Relaxed structures: amorphous Hf58Si27Ti15 oxide

A learned potential made each cell by melting and quenching, and DFT then relaxed it at 0 K.

A cell of the glass, with its volume free (Hf19O66Si9Ti5), relaxed in r2SCAN+rVV10:
99
Lattice="10.7941 0 0 0 10.7941 0 0 0 10.7941" pbc="T T T"
O 5.557 0.698 0.541
Hf 9.619 3.852 0.639
O 0.24 9.472 0.55
O 0.245 6.837 0.764
Hf 10.012 0.62 0.859
Ti 4.783 2.334 0.875
O 3.103 1.795 1.03
O 4.373 9.253 0.983
O 0.287 2.253 1.34
Hf 5.797 5.062 1.297
O 7.873 4.825 1.364
O 8.527 2.019 1.51
O 4.392 6.635 1.542
Si 10.646 8.196 1.516
O 3.987 4.042 1.912
O 9.04 8.016 1.884
O 6.154 3.002 2.006
O 6.935 9.609 2.113
O 9.375 10.477 2.525
Si 7.44 2.282 2.632
O 10.132 4.545 2.562
Ti 5.244 9.585 2.679
Si 8.374 9.238 2.779
O 0.642 8.368 2.902
O 6.233 5.733 3.104
Hf 8.247 5.297 3.306
Si 3.589 3.489 3.409
O 5.214 8.124 3.519
O 6.946 1.11 3.65
O 2.008 3.332 3.626
O 1.952 6.061 3.649
O 4.297 2.073 3.676
O 8.115 3.292 3.752
Hf 4.027 6.527 3.778
Hf 0.575 4.553 4.104
O 4.45 10.435 4.234
O 9.699 6.377 4.3
O 8.076 8.649 4.27
O 4.254 4.579 4.446
Hf 0.957 7.672 4.664
Ti 5.359 1.207 4.907
O 2.971 7.969 4.996
O 1.261 9.832 5.096
O 7.464 5.503 5.305
O 9.503 0.375 5.4
Hf 8.276 1.872 5.353
O 10.285 3.096 5.354
O 6.152 2.894 5.488
O 4.996 6.473 5.745
Hf 8.501 7.336 5.693
Hf 3.137 9.875 5.79
Ti 5.902 4.646 5.883
O 0.737 5.72 5.898
O 6.735 0.373 6.005
O 10.259 8.266 6.063
O 4.121 0.943 6.459
O 1.734 2.467 6.494
Hf 10.73 10.182 6.587
Si 0.136 2.695 6.814
O 4.714 9.002 6.85
O 4.222 3.934 7.043
Si 5.235 7.45 7.003
O 8.272 2.601 7.157
O 6.872 7.774 7.158
Ti 3.296 2.404 7.336
Si 10.767 5.564 7.336
O 9.205 6.096 7.305
O 1.967 10.118 7.512
O 10.508 1.316 7.605
Hf 6.391 10.104 7.645
O 6.417 4.979 7.744
O 0.029 3.993 7.777
O 8.457 10.002 7.788
O 4.54 6.823 8.324
O 0.793 6.426 8.408
O 10.656 9.279 8.615
O 6.577 0.885 8.74
Hf 8.541 1.391 8.662
Hf 4.672 4.699 8.893
Hf 7.819 6.104 8.923
O 3.06 2.882 9.071
Si 9.129 9.289 9.167
O 8.477 7.896 9.524
Hf 1.662 9.812 9.536
O 5.553 9.202 9.575
O 3.464 10.75 9.754
O 8.986 4.987 9.864
O 0.835 0.759 10.102
O 9.429 2.316 10.101
O 3.376 5.577 10.15
O 2.484 8.028 10.126
Hf 1.437 6.136 10.202
O 6.075 6.091 10.243
O 8.851 10.539 10.165
O 5.353 3.555 10.412
Hf 4.415 7.462 10.489
Si 4.793 10.308 10.536
O 0.797 4.28 10.647
Hf 1.668 2.437 10.682

A cell of the glass, with its volume free (Hf19O66Si9Ti5), relaxed in r2SCAN+rVV10:
99
Lattice="10.7798 0 0 0 10.7798 0 0 0 10.7798" pbc="T T T"
O 5.422 2.798 0.022
Hf 9.271 2.471 0.067
O 8.596 4.579 0.101
O 1.234 5.856 0.19
O 5.816 5.277 0.336
Hf 10.014 6.478 0.371
O 6.538 10.12 0.375
O 10.63 1.069 0.473
Si 2.211 4.573 0.535
O 1.582 3.155 0.872
O 7.574 2.103 0.998
O 9.302 9.644 0.959
Ti 7.7 8.776 1.134
O 5.876 8.009 1.312
O 3.171 9.061 1.265
O 0.454 7.895 1.429
Hf 6.515 3.796 1.62
Hf 4.679 6.459 1.626
O 3.132 5.005 1.812
O 10.081 3.118 1.913
Hf 1.029 1.642 2.03
O 3.096 0.887 2.187
O 9.883 5.794 2.2
Si 2.71 10.092 2.457
O 1.085 10.254 2.456
O 5.504 5.098 2.842
O 8.104 8.536 2.836
Si 9.631 4.351 2.87
O 7.988 4.271 3.005
Hf 10.367 8.766 3.103
O 5.922 2.585 3.233
O 3.761 6.951 3.396
O 6.277 0.102 3.747
O 3.65 9.853 3.784
Hf 4.495 1.214 3.947
O 0.319 1.642 3.865
O 3.259 2.802 3.86
Hf 3.772 4.654 4.006
O 9.368 10.388 3.957
O 8.488 2.091 4.122
O 10.4 4.298 4.287
O 1.097 8.597 4.437
Ti 7.357 9.69 4.407
Si 9.715 1.12 4.479
O 5.993 8.405 4.529
Ti 7.191 3.265 4.6
O 9.415 7.48 4.558
Ti 4.293 8.085 4.674
O 2.092 5.152 4.968
O 5.351 4.114 5.249
Si 0.7 4.543 5.486
O 7.821 4.828 5.608
O 1.705 0.09 5.76
Ti 8.819 6.495 5.837
Si 1.637 9.255 5.811
O 4.731 1.37 5.953
O 4.522 6.648 5.993
O 9.834 1.117 6.108
O 7.681 10.15 6.149
O 3.177 8.711 6.194
O 7.218 2.232 6.311
O 0.954 3.256 6.434
O 10.679 5.682 6.386
O 7.067 7.102 6.595
Hf 6.035 5.348 6.675
Hf 0.967 1.38 7.029
Si 5.765 1.985 7.027
O 0.759 8.77 7.066
O 9.254 7.471 7.371
Hf 8.419 0.575 7.562
O 5.395 3.385 7.815
Hf 3.933 7.569 7.828
Hf 0.355 7.013 7.9
O 6.297 0.977 8.242
O 4.915 5.9 8.314
O 10.443 0.626 8.38
O 2.451 1.038 8.391
O 7.467 5.421 8.51
O 2.235 6.867 8.546
Hf 7.635 7.767 8.514
O 8.536 9.546 8.7
O 9.063 3.165 8.85
O 5.691 8.387 8.845
O 3.259 9.151 9.095
Si 8.721 4.69 9.207
O 10.039 5.662 9.181
Si 2.824 10.723 9.472
Hf 4.897 4.355 9.577
O 0.031 8.083 9.712
O 8.38 0.912 9.779
O 3.039 4.343 9.94
Hf 10.169 10.189 9.995
O 4.262 0.253 10.262
Hf 6.399 1.115 10.313
O 1.502 10.168 10.307
O 8.211 7.439 10.594
Hf 4.865 9.023 10.619
O 3.805 7.152 10.651
Hf 1.896 7.97 10.673

A cell of the glass, with its volume free (Hf20O68Si9Ti5), relaxed in r2SCAN+rVV10:
102
Lattice="10.9415 0 0 0 10.9415 0 0 0 10.9415" pbc="T T T"
O 0.724 0.034 0.226
O 5.612 3.085 0.244
Ti 3.924 3.47 0.176
Si 1.787 9.68 0.168
O 2.224 2.423 0.381
Si 3.796 6.754 0.452
O 5.154 7.716 0.543
O 7.187 0.99 0.885
O 10.71 3.858 1.028
Hf 0.508 1.818 1.327
Si 0.38 5.322 1.352
O 6.917 5.97 1.384
O 9.374 10.043 1.41
O 1.9 9.015 1.623
Si 6.125 7.386 1.796
Hf 9.106 8.03 1.809
O 9.524 1.605 1.891
O 7.673 3.485 1.863
Si 7.929 1.9 1.986
O 3.747 3.657 2.047
O 3.384 6.661 2.006
O 7.169 8.599 2.045
O 10.266 6.309 2.064
O 1.482 5.077 2.471
O 0.578 0.236 2.833
Si 2.506 3.939 2.99
O 1.542 2.622 3.13
Hf 7.529 5.007 3.191
O 5.556 7.217 3.335
O 10.384 8.711 3.309
Hf 9.568 10.83 3.338
O 7.644 1.119 3.383
Hf 1.49 9.223 3.545
O 8.337 6.933 3.627
O 2.819 0 3.786
O 5.896 4.34 4
Hf 3.491 6.748 4.001
O 1.402 7.168 4.116
O 9.219 4.522 4.166
O 3.014 4.619 4.404
Hf 10.435 6.411 4.361
Ti 7.048 8.452 4.376
O 5.871 9.914 4.543
Hf 1.28 1.192 4.63
O 10.078 1.455 4.618
O 3.304 8.619 4.606
O 8.316 9.829 4.573
Hf 4.064 10.397 5.242
Hf 7.046 0.693 5.301
O 0.615 10.211 5.292
O 5.109 1.213 5.525
Ti 4.908 4.399 5.507
O 0.341 4.92 5.488
Hf 9.813 3.207 5.671
O 7.795 2.568 5.785
O 4.502 6.142 5.757
O 6.725 7.68 5.893
O 0.82 2.554 6.103
O 9.805 7.025 6.124
O 2.573 0.635 6.186
O 3.641 3.327 6.523
Hf 1.848 4.323 6.678
O 6.296 4.631 6.657
O 7.885 10.913 6.981
O 9.111 4.568 7.215
Hf 1.175 10.322 7.242
Hf 4.075 1.584 7.538
Si 9.377 6.207 7.454
Hf 6.176 6.566 7.482
O 4.324 10.379 7.487
O 2.384 5.89 7.714
O 1.801 8.589 7.684
O 5.954 1.99 7.8
O 9.296 2.079 7.75
Hf 7.397 3.281 7.773
Si 8.982 0.509 7.998
O 8.029 6.818 8.062
O 10.304 10.49 8.205
O 2.012 0.725 8.52
O 1.098 3.675 8.503
O 10.591 6.136 8.554
O 5.24 7.826 8.608
Hf 1.473 7.079 8.965
O 6.388 4.892 9.096
O 3.565 2.684 9.247
Hf 4.636 9.555 9.261
Ti 1.714 2.174 9.498
O 8.425 0.222 9.584
O 5.856 0.081 9.793
O 7.501 2.552 9.769
Hf 10.509 4.247 9.854
O 0.753 8.831 10.118
Si 7.07 1.039 10.231
O 10.868 2.227 10.199
O 8.686 4.718 10.294
O 2.93 7.51 10.28
Hf 9.929 9.865 10.421
O 3.173 10.141 10.457
Ti 6.948 4.371 10.688
O 4.05 5.262 10.803
O 0.803 5.728 10.763
O 9.224 8.097 10.765

A cell of the glass, with its volume free (Hf19O66Si9Ti5), relaxed in r2SCAN+rVV10:
99
Lattice="10.7717 0 0 0 10.7717 0 0 0 10.7717" pbc="T T T"
Si 6.483 4.352 0.16
Hf 8.604 7.072 0.199
O 3.156 4.389 0.328
O 7.237 5.693 0.572
O 2.994 0.534 0.673
Hf 3.985 2.397 0.736
O 10.569 8.128 0.706
Hf 9.529 10.065 0.744
O 1.477 6.382 0.836
O 7.622 10.71 0.843
O 9.086 2.975 1.063
O 5.097 9.17 1.126
O 0.558 10.678 1.236
O 5.844 3.492 1.353
O 9.782 5.904 1.564
O 8.216 8.358 1.704
Si 2.053 10.544 1.819
Si 0.322 6.939 1.933
Ti 6.12 10.749 1.935
O 5.03 1.365 2.213
Hf 2.535 5.008 2.169
O 2.678 9.09 2.302
O 3.005 2.981 2.391
O 4.434 6.545 2.352
O 0.818 3.972 2.628
Hf 9.579 4.081 2.675
Ti 4.368 8.5 2.651
O 7.365 1.152 3.023
Ti 6.415 2.595 3.076
O 9.307 10.121 3.111
O 2.194 0.602 3.163
O 1.36 6.456 3.201
O 10.261 7.753 3.215
Si 8.84 8.56 3.2
O 5.695 9.656 3.403
Hf 1.356 2.229 3.738
O 10.051 2.315 3.718
O 7.778 3.775 3.666
Si 4.75 6.162 3.949
O 3.551 5.044 4.095
O 7.908 8.02 4.359
O 9.732 5.241 4.452
O 4.761 7.698 4.487
O 5.412 2.377 4.587
Hf 9.335 0.607 4.839
O 5.852 5.323 4.764
Hf 0.27 6.746 5.026
O 0.587 0.798 5.191
O 2.271 3.162 5.282
O 7.422 10.639 5.283
Hf 6.43 8.892 5.433
Hf 4.523 3.883 5.618
Hf 8.619 4.004 5.7
O 0.017 8.593 5.737
O 8.408 2.065 5.86
O 1.678 5.639 5.96
O 5.08 10.437 6.017
O 2.596 9.38 6.192
Hf 6.38 1.336 6.275
Si 1.45 4.099 6.343
O 6.537 3.536 6.452
O 10.644 3.848 6.595
O 10.004 6.537 6.849
Hf 0.939 10.368 6.771
O 9.644 10.455 6.786
O 4.296 2.144 6.921
Si 3.989 9.625 6.904
O 4.871 8.201 7.083
O 7.526 8.63 7.075
O 4.56 4.874 7.416
Hf 9.462 8.471 7.402
O 8.462 4.719 7.604
O 1.813 1.11 7.747
O 2.284 3.661 7.714
Si 3.034 2.115 7.964
O 6.914 0.989 8.118
Hf 6.508 4.617 8.148
Ti 10.285 5.227 8.259
O 3.839 10.347 8.328
O 6.592 6.574 8.477
O 0.432 8.937 8.45
Si 5.339 7.583 8.555
O 1.415 5.834 8.819
Hf 3.305 4.97 9.142
O 4.008 6.89 9.197
O 10.281 3.714 9.349
O 9.784 6.601 9.406
O 5.777 8.912 9.428
O 3.533 2.48 9.458
Hf 7.137 10.522 9.601
O 7.423 3.509 9.829
O 5.306 4.582 9.848
Hf 1.1 7.598 9.841
O 8.587 8.939 9.883
O 9.213 0.765 9.976
Ti 9.103 2.608 10.125
Hf 4.039 9.933 10.245
O 2.434 8.845 10.418
O 5.502 0.632 10.573

A cell of the glass, with its volume free (Hf19O66Si9Ti5), relaxed in r2SCAN+rVV10:
99
Lattice="10.713 0 0 0 10.713 0 0 0 10.713" pbc="T T T"
Ti 5.746 1.77 0.161
Hf 7.797 6.554 0.308
O 6.161 10.589 0.382
O 1.138 0.602 0.501
Si 0.406 7.283 0.467
Hf 2.206 9.502 0.501
O 5.957 6.307 0.817
O 4.191 8.518 1.009
O 0.148 8.763 1.222
O 9.133 3.177 1.287
Si 9.295 9.416 1.282
Hf 0.289 4.166 1.392
O 2.027 3.372 1.472
O 0.468 6.117 1.544
O 8.384 8.082 1.541
O 4.447 1.584 1.581
O 8.314 5.604 2
Hf 5.004 10.131 1.955
Hf 2.14 1.51 2.068
O 2.923 10.293 2.307
O 9.02 10.495 2.424
O 6.876 2.006 2.488
Hf 7.986 3.773 2.88
O 0.441 1.493 3.068
O 6.583 9.477 3.085
O 6.007 4.369 3.297
O 10.592 4.43 3.416
Hf 5.011 2.475 3.464
Ti 8.353 6.821 3.579
O 10.105 7.168 3.663
Hf 7.877 0.619 3.786
O 5.119 0.512 3.863
O 3.095 2.022 3.89
O 6.382 6.967 3.868
O 1.816 6.262 4.032
Si 0.265 5.889 4.143
O 8.724 2.49 4.242
O 8.328 5.159 4.443
Si 5.759 5.578 4.398
O 4.186 5.741 4.392
Si 0.327 0.964 4.579
Ti 6.417 8.847 4.812
O 9.66 0.163 4.947
O 1.511 10.638 4.912
Hf 3.426 0.244 5.085
O 8.187 8.082 5.119
Si 2.829 5.875 5.228
O 4.443 9.137 5.152
O 5.934 2.597 5.26
O 7.243 10.354 5.468
O 0.432 2.27 5.585
Hf 9.651 3.793 5.664
O 10.641 5.547 5.683
O 6.197 5.147 5.944
O 2.531 4.485 5.952
O 2.947 7.203 6.217
Si 6.474 3.565 6.429
O 5.688 7.746 6.44
Hf 9.211 9.467 6.426
O 3.455 1.582 6.57
Si 4.137 8.305 6.674
O 8.037 3.408 6.777
O 0.162 8.492 6.874
Hf 1.86 2.913 7.014
O 3.113 9.66 7.073
O 0.026 3.828 7.519
O 8.674 6.141 7.482
O 7.848 8.788 7.73
O 5.603 3.367 7.775
Hf 6.951 6.968 7.765
O 9.254 0.099 8.02
Hf 1.715 8.212 8.01
O 5.698 10.621 8.232
Hf 3.855 0.573 8.393
O 1.612 1.348 8.362
O 1.458 6.184 8.356
O 3.989 7.849 8.37
O 2.921 3.905 8.533
Hf 10.126 5.445 8.563
O 5.802 5.715 8.893
Hf 7.4 10.177 9.198
Ti 4.954 4.086 9.285
O 1.041 9.509 9.309
Hf 0.054 0.575 9.368
Si 2.219 5.103 9.383
O 4.463 2.11 9.658
O 9.96 2.423 9.694
O 6.743 7.973 9.703
O 7.407 1.541 9.791
O 8.589 4.874 9.879
O 3.476 10.34 10.041
O 0.841 4.647 10.125
O 9.957 7.032 10.063
Ti 8.435 3.015 10.25
O 3.58 5.483 10.205
Hf 4.747 7.221 10.291
O 9.096 10.078 10.524
O 1.903 7.538 10.561
O 6.217 3.587 10.679

A cell of the glass, with its volume free (Hf20O68Si9Ti5), relaxed in r2SCAN+rVV10:
102
Lattice="10.7868 0 0 0 10.7868 0 0 0 10.7868" pbc="T T T"
O 5.837 0.084 0.128
Ti 0.423 3.329 0.234
O 5.35 8.273 0.171
O 3.166 9.731 0.3
Hf 4.139 3.89 0.644
O 8.991 8.177 0.732
O 0.571 1.661 0.779
O 2.169 4.175 0.772
O 4.142 1.896 0.866
O 6.972 2.274 0.914
Ti 1.876 6.713 0.93
Hf 1.276 10.507 0.879
O 5.274 5.527 1
Si 4.144 8.796 1.187
Hf 6.958 9.107 1.241
O 1.05 8.277 1.265
O 3.575 7.497 1.929
O 10.31 9.976 2.029
Hf 5.51 0.937 2.1
O 0.016 3.92 2.107
O 9.683 6.234 2.085
O 8.037 4.38 2.174
O 4.967 9.743 2.221
Si 7.691 2.812 2.275
O 7.305 10.665 2.447
O 6.597 7.61 2.545
O 9 2.021 2.726
Si 9.534 4.734 2.705
O 1.573 6.09 2.717
O 2.099 10.527 2.681
O 3.95 4.098 2.805
Hf 10.43 7.996 2.829
Hf 5.181 6.316 2.873
Hf 1.892 3.989 2.987
O 6.46 2.535 3.302
Hf 9.224 0.175 3.408
O 4.388 1.383 3.764
O 1.849 2.177 3.769
O 8.806 8.763 3.802
O 1.287 8.484 4.091
Si 1.488 10.113 4.128
O 9.592 4.42 4.266
O 3.869 6.909 4.398
O 5.777 5.179 4.452
O 0.08 10.774 4.5
Si 2.986 1.36 4.598
Hf 5.092 3.323 4.703
Ti 1.964 6.694 4.714
O 1.945 4.718 4.847
O 10.735 6.594 4.914
O 8.181 0.109 5.156
O 2.609 10.679 5.166
Ti 7.604 8.848 5.301
Si 9.903 5.333 5.576
O 3.432 2.429 5.741
O 6.57 7.45 5.76
O 6.181 9.908 6.115
O 6.246 2.53 6.222
Hf 4.734 6.415 6.245
O 8.502 5.662 6.259
O 2.524 6.689 6.403
Ti 7.616 1.238 6.463
O 4.355 4.447 6.495
O 8.913 8.374 6.597
Hf 1.915 3.665 6.67
O 10.729 4.406 6.663
O 8.938 2.298 6.824
O 1.233 1.892 7.117
O 10.416 10.345 7.499
Si 10.171 8.791 7.623
O 0.656 7.853 7.746
Si 6.019 9.787 7.728
O 6.186 5.674 7.799
Hf 7.844 6.837 7.776
Hf 5.628 3.648 8.006
O 7.119 0.263 8.084
O 4.131 7.095 8.12
O 2.236 4.747 8.265
O 6.532 8.388 8.345
O 4.573 10.171 8.308
Hf 9.432 3.633 8.384
Hf 2.111 6.645 8.516
O 9.33 5.677 8.627
Hf 0.4 1 8.665
O 7.429 3.299 8.825
O 9.254 8.342 8.998
O 5.253 1.975 9.091
O 0.473 3.112 9.197
O 9.285 1.629 9.347
O 4.684 4.523 9.587
O 2.1 0.709 9.722
Hf 4.088 0.5 9.848
Hf 5.31 6.546 9.751
Hf 7.338 1.382 9.852
O 7.361 6.508 9.99
O 10.77 10.02 10.134
O 3.138 6.738 10.334
O 0.585 6.322 10.358
Si 9.363 9.291 10.35
Hf 9.283 6.146 10.593
O 8.135 10.291 10.568
O 9.493 4.142 10.662
